Relaxed structures: I41/amd Sn(110) on C2/m Nb6C5(021)

9 cells of Sn(110) on 3 of Nb6C5(021), with [001] along [3-12]; the film is strained by −0.9% and −1.9% in the plane and +1.2% along its normal. The learned potential PET-MAD placed the film on the substrate, for up to three pairs of terminations. DFT then relaxed up to 6 Å on each side of the interface, with the rest of the substrate held and the rest of the film rigid, and the same atoms of each slab alone.

The interface (C60Nb72Sn54), relaxed in r2SCAN+rVV10:
186
Lattice="-6.3748 6.997 0 -10.059 -6.997 0 0 0 38.4" pbc="T T F"
Nb -9.864 -1.403 6.566
Nb -4.386 -1.403 6.566
Nb -5.283 5.594 6.566
C -9.024 -3.227 6.752
C -9.921 3.77 6.752
C -4.443 3.77 6.752
Nb -8.202 -5.193 7.153
C -13.712 -0.343 7.166
C -8.234 -0.343 7.166
C -2.756 -0.343 7.166
Nb -9.099 1.804 7.153
Nb -3.621 1.804 7.153
Nb -12.782 -2.337 7.684
Nb -7.304 -2.337 7.684
Nb -8.201 4.66 7.684
C -11.911 -4.37 7.792
C -6.433 -4.37 7.792
C -7.329 2.627 7.792
Nb -12.012 0.567 8.196
Nb -6.534 0.567 8.196
Nb -1.056 0.567 8.196
C -10.939 -1.411 8.376
C -5.461 -1.411 8.376
C -6.358 5.586 8.376
Nb -10.2 -3.489 8.657
Nb -11.096 3.508 8.657
Nb -5.619 3.508 8.657
C -9.167 -5.435 8.986
C -10.064 1.562 8.986
C -4.586 1.562 8.986
Nb -14.677 -0.411 9.301
Nb -9.199 -0.411 9.301
Nb -3.721 -0.411 9.301
Nb -7.288 -4.535 9.967
Nb -8.185 2.462 9.967
Nb -2.707 2.462 9.967
C -12.795 0.493 10.143
C -7.317 0.493 10.143
C -1.839 0.493 10.143
Nb -11.804 -1.494 10.476
Nb -6.326 -1.494 10.476
Nb -7.223 5.503 10.476
C -10.973 -3.542 10.734
C -5.495 -3.542 10.734
C -6.392 3.455 10.734
Nb -10.023 -5.52 10.947
Nb -10.92 1.477 10.947
Nb -5.442 1.477 10.947
C -15.547 -0.587 11.332
C -10.069 -0.587 11.332
C -4.591 -0.587 11.332
Nb -9.195 -2.648 11.692
Nb -10.092 4.349 11.692
Nb -4.614 4.349 11.692
C -8.241 -4.629 11.919
C -9.138 2.368 11.919
C -3.66 2.368 11.919
Nb -13.807 0.311 12.147
Nb -8.329 0.311 12.147
Nb -2.851 0.311 12.147
C -12.798 -1.655 12.49
C -7.32 -1.655 12.49
C -8.217 5.342 12.49
Nb -11.934 -3.596 12.723
Nb -6.456 -3.596 12.723
Nb -7.353 3.401 12.723
Nb -10.923 -0.777 13.413
Nb -5.445 -0.777 13.413
Nb -6.342 6.22 13.413
C -10.059 -2.718 13.646
C -4.581 -2.718 13.646
C -5.478 4.279 13.646
Nb -9.05 -4.684 13.989
Nb -9.947 2.313 13.989
Nb -4.469 2.313 13.989
C -14.616 0.255 14.216
C -9.138 0.255 14.216
C -3.66 0.255 14.216
Nb -13.662 -1.723 14.436
Nb -8.182 -1.724 14.436
Nb -2.708 -1.727 14.436
C -12.797 -3.787 14.809
C -7.321 -3.784 14.82
C -8.218 3.212 14.815
Nb -12.84 1.143 15.198
Nb -7.367 1.141 15.197
Nb -1.884 1.136 15.191
C -11.881 -0.836 15.392
C -6.406 -0.837 15.396
C -7.301 6.158 15.396
Nb -11.074 -2.905 15.649
Nb -5.597 -2.898 15.661
Nb -6.494 4.095 15.651
C -10.073 -4.865 15.981
C -10.973 2.14 15.992
C -5.494 2.131 15.98
Nb -15.582 0.192 16.174
Nb -10.107 0.2 16.172
Nb -4.625 0.191 16.175
Nb -8.186 -3.982 16.884
Nb -9.086 3.026 16.887
Nb -3.606 3.013 16.868
C -13.702 1.069 17.145
C -8.23 1.071 17.141
C -2.748 1.065 17.133
Nb -12.658 -0.898 17.437
Nb -7.181 -0.902 17.446
Nb -1.711 -0.9 17.441
C -11.912 -2.966 17.753
C -6.431 -2.96 17.782
C -7.329 4.038 17.768
Nb -10.883 -4.935 17.962
Nb -11.782 2.079 17.972
Nb -6.304 2.069 17.954
C -10.947 -0.028 18.287
C -5.472 -0.025 18.301
C -6.37 6.971 18.296
Nb -10.119 -2.059 18.636
Nb -4.651 -2.053 18.71
Nb -5.543 4.944 18.653
C -9.16 -4.049 18.899
C -10.037 2.972 18.906
C -4.557 2.954 18.862
Nb -14.664 0.84 19.032
Nb -9.193 0.841 19.027
Nb -3.704 0.844 19.03
C -13.773 -1.112 19.432
C -8.323 -1.09 19.43
C -2.816 -1.096 19.472
Nb -12.979 -2.992 19.627
Nb -7.535 -2.975 19.663
Nb -8.376 4.025 19.667
Sn -12.085 -0.025 20.622
Sn -6.635 0.01 20.607
Sn -1.15 0.029 20.63
Sn -5.848 4.066 21.415
Sn -10.56 -2.697 21.466
Sn -5.225 -2.748 21.55
Sn -8.069 -5.326 21.843
Sn -3.935 1.743 21.787
Sn -9.116 1.87 21.802
Sn -7.879 -2.587 23.142
Sn -8.226 4.297 23.16
Sn -11.992 1.953 23.54
Sn -12.375 -3.71 23.582
Sn -14.471 -1.426 23.578
Sn -4.143 -0.793 23.56
Sn -9.926 -0.334 23.629
Sn -6.446 1.646 23.632
Sn -10.332 -6.041 23.661
Sn -6.786 -0.725 25.541
Sn -8.835 -4.414 25.632
Sn -4.715 -3.033 25.618
Sn -4.933 3.296 25.628
Sn -6.973 5.635 25.615
Sn -10.971 -2.149 25.735
Sn -13.13 0.209 25.683
Sn -2.861 0.941 25.687
Sn -9.014 1.68 25.716
Sn -10.937 -5.101 27.721
Sn -6.876 -3.546 27.721
Sn -13.062 -2.768 27.721
Sn -9.001 -1.213 27.721
Sn -15.187 -0.436 27.721
Sn -4.939 0.341 27.721
Sn -11.126 1.119 27.721
Sn -7.064 2.674 27.721
Sn -9.189 5.006 27.721
Sn -9.966 -3.155 29.874
Sn -5.904 -1.6 29.874
Sn -12.091 -0.823 29.874
Sn -1.843 -0.046 29.874
Sn -8.029 0.732 29.874
Sn -14.215 1.509 29.874
Sn -3.968 2.287 29.874
Sn -10.154 3.064 29.874
Sn -6.093 4.619 29.874
Sn -9.874 -6.261 31.897
Sn -11.999 -3.929 31.897
Sn -7.937 -2.374 31.897
Sn -14.124 -1.596 31.897
Sn -3.876 -0.819 31.897
Sn -10.062 -0.041 31.897
Sn -6.001 1.514 31.897
Sn -12.187 2.291 31.897
Sn -8.126 3.846 31.897

The strained slab of I41/amd Sn(110) alone (Sn54), relaxed in r2SCAN+rVV10:
54
Lattice="-6.3748 6.997 0 -10.059 -6.997 0 0 0 24" pbc="T T F"
Sn -9.879 -3.8 6.844
Sn -5.82 -2.243 6.845
Sn -12.004 -1.468 6.844
Sn -1.759 -0.691 6.844
Sn -7.946 0.089 6.844
Sn -14.13 0.864 6.843
Sn -3.884 1.641 6.844
Sn -10.07 2.422 6.844
Sn -6.008 3.974 6.844
Sn -10.15 -6.265 8.807
Sn -12.274 -3.932 8.807
Sn -8.216 -2.373 8.809
Sn -14.399 -1.6 8.807
Sn -4.152 -0.821 8.809
Sn -10.341 -0.041 8.808
Sn -6.278 1.511 8.809
Sn -12.467 2.291 8.808
Sn -8.403 3.843 8.809
Sn -8.723 -4.691 10.948
Sn -4.663 -3.134 10.948
Sn -10.847 -2.358 10.947
Sn -6.788 -0.801 10.948
Sn -12.973 -0.026 10.948
Sn -2.727 0.757 10.947
Sn -8.913 1.531 10.948
Sn -4.853 3.088 10.948
Sn -6.978 5.42 10.948
Sn -10.988 -5.024 13.017
Sn -6.927 -3.469 13.017
Sn -13.113 -2.692 13.017
Sn -2.866 -1.915 13.017
Sn -9.052 -1.137 13.017
Sn -15.238 -0.36 13.017
Sn -4.991 0.418 13.017
Sn -11.177 1.195 13.017
Sn -7.115 2.75 13.017
Sn -7.892 -5.411 15.169
Sn -10.017 -3.079 15.169
Sn -5.955 -1.524 15.169
Sn -12.142 -0.746 15.169
Sn -1.894 0.031 15.169
Sn -8.08 0.808 15.169
Sn -4.019 2.363 15.169
Sn -10.205 3.141 15.169
Sn -6.144 4.696 15.169
Sn -9.925 -6.184 17.192
Sn -12.05 -3.852 17.192
Sn -7.989 -2.297 17.192
Sn -14.175 -1.52 17.192
Sn -3.927 -0.742 17.192
Sn -10.114 0.035 17.192
Sn -6.052 1.59 17.192
Sn -12.238 2.367 17.192
Sn -8.177 3.922 17.192

The interface (C60Nb72Sn54), relaxed in r2SCAN+rVV10:
186
Lattice="-6.3748 6.997 0 -10.059 -6.997 0 0 0 40.32" pbc="T T F"
C -11.658 -2.386 7.333
C -6.18 -2.386 7.333
C -7.077 4.611 7.333
Nb -10.883 -4.15 7.657
Nb -11.78 2.847 7.657
Nb -6.302 2.847 7.657
C -9.155 -3.318 8.35
Nb -10.02 -1.372 8.267
Nb -4.542 -1.372 8.267
C -10.052 3.679 8.35
C -4.574 3.679 8.35
Nb -5.439 5.625 8.267
Nb -8.245 -5.276 8.891
C -13.722 -0.289 8.876
C -8.244 -0.289 8.876
C -2.766 -0.289 8.876
Nb -9.142 1.721 8.891
Nb -3.664 1.721 8.891
Nb -12.791 -2.3 9.065
Nb -7.313 -2.3 9.065
Nb -8.21 4.697 9.065
C -11.899 -4.354 9.521
C -6.421 -4.354 9.521
C -7.318 2.643 9.521
Nb -11.989 0.549 9.907
Nb -6.511 0.549 9.907
Nb -1.033 0.549 9.907
C -10.987 -1.419 10.116
C -5.509 -1.419 10.116
C -6.406 5.578 10.116
Nb -10.18 -3.458 10.459
Nb -11.077 3.539 10.459
Nb -5.599 3.539 10.459
C -9.153 -5.437 10.74
C -10.05 1.56 10.74
C -4.572 1.56 10.74
Nb -14.674 -0.404 11.026
Nb -9.196 -0.404 11.026
Nb -3.718 -0.404 11.026
Nb -7.273 -4.547 11.66
Nb -8.17 2.45 11.66
Nb -2.692 2.45 11.66
C -12.796 0.49 11.873
C -7.319 0.49 11.873
C -1.841 0.49 11.873
Nb -11.794 -1.477 12.21
Nb -6.316 -1.477 12.21
Nb -7.213 5.52 12.21
C -10.99 -3.539 12.479
C -5.512 -3.539 12.479
C -6.409 3.458 12.479
Nb -10.021 -5.524 12.686
Nb -10.918 1.473 12.686
Nb -5.44 1.473 12.686
C -15.537 -0.583 13.054
C -10.059 -0.583 13.054
C -4.581 -0.583 13.054
Nb -9.195 -2.648 13.421
Nb -10.092 4.349 13.421
Nb -4.614 4.349 13.421
C -8.241 -4.629 13.648
C -9.138 2.368 13.648
C -3.66 2.368 13.648
Nb -13.807 0.311 13.876
Nb -8.329 0.311 13.876
Nb -2.851 0.311 13.876
C -12.798 -1.655 14.219
C -7.32 -1.655 14.219
C -8.217 5.342 14.219
Nb -11.934 -3.596 14.452
Nb -6.456 -3.596 14.452
Nb -7.353 3.401 14.452
Nb -10.923 -0.777 15.142
Nb -5.445 -0.777 15.142
Nb -6.342 6.22 15.142
C -10.059 -2.718 15.375
C -4.581 -2.718 15.375
C -5.478 4.279 15.375
Nb -9.042 -4.694 15.717
Nb -9.944 2.303 15.722
Nb -4.463 2.305 15.714
C -9.144 0.245 15.948
C -3.662 0.244 15.945
C -14.619 0.246 15.951
Nb -13.667 -1.73 16.178
Nb -8.191 -1.731 16.174
Nb -2.709 -1.734 16.175
C -12.789 -3.801 16.531
C -7.312 -3.801 16.534
C -8.209 3.197 16.536
Nb -7.378 1.139 16.941
Nb -1.898 1.134 16.942
Nb -12.853 1.136 16.952
C -11.88 -0.835 17.149
C -6.401 -0.838 17.137
C -7.297 6.158 17.141
Nb -11.044 -2.912 17.325
Nb -5.566 -2.919 17.329
Nb -6.459 4.079 17.33
C -10.071 -4.886 17.698
C -10.972 2.108 17.714
C -5.491 2.108 17.697
Nb -15.565 0.185 17.944
Nb -10.084 0.181 17.948
Nb -4.608 0.188 17.935
Nb -8.197 -3.944 18.587
Nb -9.097 3.054 18.589
Nb -3.616 3.061 18.585
C -13.728 1.069 18.933
C -8.244 1.064 18.917
C -2.77 1.061 18.909
Nb -1.681 -0.96 19.148
Nb -7.161 -0.947 19.133
Nb -12.65 -0.942 19.155
C -11.868 -2.959 19.459
C -6.386 -2.959 19.46
C -7.28 4.033 19.473
Nb -10.971 -4.958 19.673
Nb -11.857 2.034 19.699
Nb -6.377 2.032 19.682
C -5.457 -0.065 20
C -10.951 -0.049 20.04
C -6.377 6.925 20.033
Nb -4.611 -2.115 20.249
Nb -10.108 -2.107 20.253
Nb -5.505 4.87 20.254
C -9.213 -4.058 20.59
C -10.08 2.919 20.635
C -4.602 2.9 20.616
Nb -14.796 0.999 20.796
Nb -9.264 0.997 20.79
Nb -3.79 0.975 20.767
Sn -12.939 -3.031 21.741
Sn -7.515 -2.961 21.698
Sn -8.432 4.089 21.754
Sn -6.866 1.12 22.581
Sn -1.36 1.16 22.57
Sn -12.539 1.236 22.684
Sn -4.841 -1.208 22.934
Sn -9.893 -1.128 22.948
Sn -5.276 5.668 22.999
Sn -8.854 -5.49 24.311
Sn -9.201 1.262 24.488
Sn -12.951 -0.964 24.723
Sn -3.286 0.431 24.72
Sn -5.418 2.662 24.702
Sn -11.465 3.222 24.683
Sn -10.919 -3.225 24.779
Sn -7.306 -1.317 24.768
Sn -7.642 5.03 24.769
Sn -7.828 -3.613 26.693
Sn -6.136 6.711 26.733
Sn -3.84 -1.946 26.801
Sn -9.98 -1.177 26.825
Sn -5.92 0.412 26.771
Sn -12.088 1.093 26.78
Sn -7.968 2.761 26.792
Sn -4.069 4.307 26.836
Sn -1.901 1.969 26.888
Sn -9.975 -4.125 28.864
Sn -5.914 -2.57 28.864
Sn -12.1 -1.792 28.864
Sn -1.853 -1.015 28.864
Sn -8.039 -0.237 28.864
Sn -14.225 0.54 28.864
Sn -3.978 1.317 28.864
Sn -10.164 2.095 28.864
Sn -6.103 3.65 28.864
Sn -6.879 -4.512 31.016
Sn -9.004 -2.179 31.016
Sn -4.943 -0.624 31.016
Sn -11.129 0.153 31.016
Sn -0.881 0.93 31.016
Sn -7.068 1.708 31.016
Sn -3.006 3.263 31.016
Sn -9.193 4.04 31.016
Sn -5.131 5.595 31.016
Sn -8.912 -5.285 33.039
Sn -11.037 -2.953 33.039
Sn -6.976 -1.398 33.039
Sn -13.162 -0.62 33.039
Sn -2.914 0.157 33.039
Sn -9.101 0.935 33.039
Sn -5.039 2.49 33.039
Sn -11.226 3.267 33.039
Sn -7.164 4.822 33.039

The interface (C60Nb72Sn54), relaxed in r2SCAN+rVV10:
186
Lattice="-6.3748 6.997 0 -10.059 -6.997 0 0 0 38.4" pbc="T T F"
Nb -10.823 -2.156 6.559
Nb -5.345 -2.156 6.559
Nb -6.242 4.841 6.559
C -10.006 -4.03 6.688
C -10.903 2.967 6.688
C -5.425 2.967 6.688
Nb -9.186 -6.002 7.153
C -14.668 -1.105 7.17
C -9.19 -1.105 7.17
C -3.712 -1.105 7.17
Nb -10.083 0.995 7.153
Nb -4.605 0.995 7.153
Nb -8.314 -3.183 7.693
Nb -9.21 3.814 7.693
Nb -3.733 3.814 7.693
C -13.782 1.79 7.771
C -8.304 1.79 7.771
C -2.826 1.79 7.771
Nb -12.98 -0.218 8.141
Nb -7.503 -0.218 8.141
Nb -2.025 -0.218 8.141
C -11.88 -2.219 8.368
C -6.402 -2.219 8.368
C -7.298 4.778 8.368
Nb -11.09 -4.25 8.646
Nb -11.987 2.748 8.646
Nb -6.509 2.748 8.646
Nb -10.057 -1.324 9.354
Nb -4.579 -1.324 9.354
Nb -5.476 5.673 9.354
C -9.175 -3.272 9.577
C -10.072 3.725 9.577
C -4.594 3.725 9.577
Nb -8.202 -5.251 9.949
Nb -9.099 1.745 9.949
Nb -3.621 1.745 9.949
C -13.714 -0.324 10.124
C -8.236 -0.324 10.124
C -2.759 -0.324 10.124
Nb -12.741 -2.307 10.372
Nb -7.263 -2.307 10.372
Nb -8.16 4.69 10.372
C -11.908 -4.364 10.737
C -6.43 -4.364 10.737
C -7.327 2.633 10.737
Nb -11.937 0.58 11.095
Nb -6.459 0.58 11.095
Nb -0.981 0.58 11.095
C -10.985 -1.41 11.333
C -5.507 -1.41 11.333
C -6.404 5.587 11.333
Nb -10.164 -3.469 11.55
Nb -11.06 3.528 11.55
Nb -5.582 3.528 11.55
C -9.162 -5.445 11.903
C -10.059 1.552 11.903
C -4.581 1.552 11.903
Nb -14.673 -0.389 12.136
Nb -9.195 -0.389 12.136
Nb -3.717 -0.389 12.136
Nb -7.287 -4.567 12.826
Nb -8.184 2.43 12.826
Nb -2.706 2.43 12.826
C -12.798 0.489 13.059
C -7.32 0.489 13.059
C -1.842 0.489 13.059
Nb -11.789 -1.477 13.402
Nb -6.311 -1.477 13.402
Nb -7.208 5.52 13.402
C -10.98 -3.535 13.63
C -5.502 -3.535 13.63
C -6.399 3.462 13.63
Nb -10.026 -5.516 13.857
Nb -10.923 1.481 13.857
Nb -5.445 1.481 13.857
C -15.537 -0.583 14.225
C -10.059 -0.583 14.225
C -4.581 -0.583 14.225
Nb -9.198 -2.652 14.589
Nb -10.082 4.34 14.587
Nb -4.614 4.346 14.609
C -8.242 -4.627 14.803
C -9.135 2.368 14.811
C -3.658 2.368 14.8
Nb -13.812 0.313 15.061
Nb -8.338 0.315 15.055
Nb -2.851 0.305 15.056
C -12.808 -1.656 15.401
C -7.329 -1.658 15.382
C -8.21 5.333 15.39
Nb -11.953 -3.606 15.641
Nb -6.476 -3.607 15.623
Nb -7.361 3.387 15.645
Nb -10.931 -0.774 16.276
Nb -5.438 -0.786 16.259
Nb -6.331 6.214 16.293
C -10.076 -2.708 16.531
C -4.582 -2.716 16.523
C -5.477 4.27 16.558
Nb -9.043 -4.659 16.852
Nb -9.922 2.327 16.862
Nb -4.447 2.306 16.854
C -3.658 0.239 17.123
C -14.617 0.267 17.15
C -9.158 0.261 17.152
Nb -8.153 -1.687 17.338
Nb -13.617 -1.701 17.392
Nb -2.651 -1.719 17.367
C -12.813 -3.794 17.776
C -7.354 -3.767 17.764
C -8.209 3.21 17.787
Nb -12.866 1.179 18.15
Nb -1.884 1.159 18.11
Nb -7.376 1.144 18.162
C -11.89 -0.834 18.34
C -6.44 -0.836 18.275
C -7.299 6.156 18.349
Nb -5.542 -2.905 18.416
Nb -11.024 -2.898 18.458
Nb -6.385 4.071 18.487
C -5.479 2.083 18.84
C -10.082 -4.806 18.866
C -10.967 2.194 18.868
Nb -4.694 0.134 19.003
Nb -10.188 0.239 19.024
Nb -15.648 0.275 19.022
Nb -8.341 -3.898 19.716
Nb -3.692 2.856 19.719
Nb -9.157 3.031 19.745
C -2.884 1.024 19.963
C -8.374 1.179 19.991
C -13.838 1.297 19.992
Sn -2.042 -0.944 20.556
Sn -14.447 -1.675 20.816
Sn -6.108 -2.112 21.118
Sn -11.891 1.743 21.146
Sn -11.444 -3.013 21.359
Sn -8.66 -0.63 21.364
Sn -6.668 3.234 21.394
Sn -9.179 -6.144 21.904
Sn -5.026 0.875 21.917
Sn -9.231 3.081 23.156
Sn -8.841 -3.364 23.342
Sn -2.999 2.403 23.307
Sn -11.052 -0.999 23.462
Sn -1.264 -0.048 23.744
Sn -7.381 0.707 23.738
Sn -13.259 1.186 23.749
Sn -5.305 4.56 23.695
Sn -4.991 -1.825 23.771
Sn -7.98 4.54 25.521
Sn -9.814 -5.25 25.582
Sn -11.907 -2.963 25.585
Sn -7.776 -1.581 25.589
Sn -9.942 0.898 25.567
Sn -5.69 -3.945 25.684
Sn -14.078 -0.734 25.715
Sn -3.754 0.064 25.679
Sn -5.816 2.281 25.683
Sn -7.822 -4.438 27.697
Sn -9.947 -2.106 27.697
Sn -5.886 -0.551 27.697
Sn -12.072 0.227 27.697
Sn -1.825 1.004 27.697
Sn -8.011 1.781 27.697
Sn -3.95 3.336 27.697
Sn -10.136 4.114 27.697
Sn -6.074 5.669 27.697
Sn -10.912 -4.048 29.849
Sn -6.851 -2.493 29.849
Sn -13.037 -1.715 29.849
Sn -2.79 -0.938 29.849
Sn -8.976 -0.16 29.849
Sn -15.162 0.617 29.849
Sn -4.914 1.394 29.849
Sn -11.101 2.172 29.849
Sn -7.039 3.727 29.849
Sn -8.884 -3.266 31.873
Sn -4.822 -1.711 31.873
Sn -11.009 -0.934 31.873
Sn -0.761 -0.156 31.873
Sn -6.947 0.621 31.873
Sn -13.134 1.399 31.873
Sn -2.886 2.176 31.873
Sn -9.072 2.954 31.873
Sn -5.011 4.508 31.873
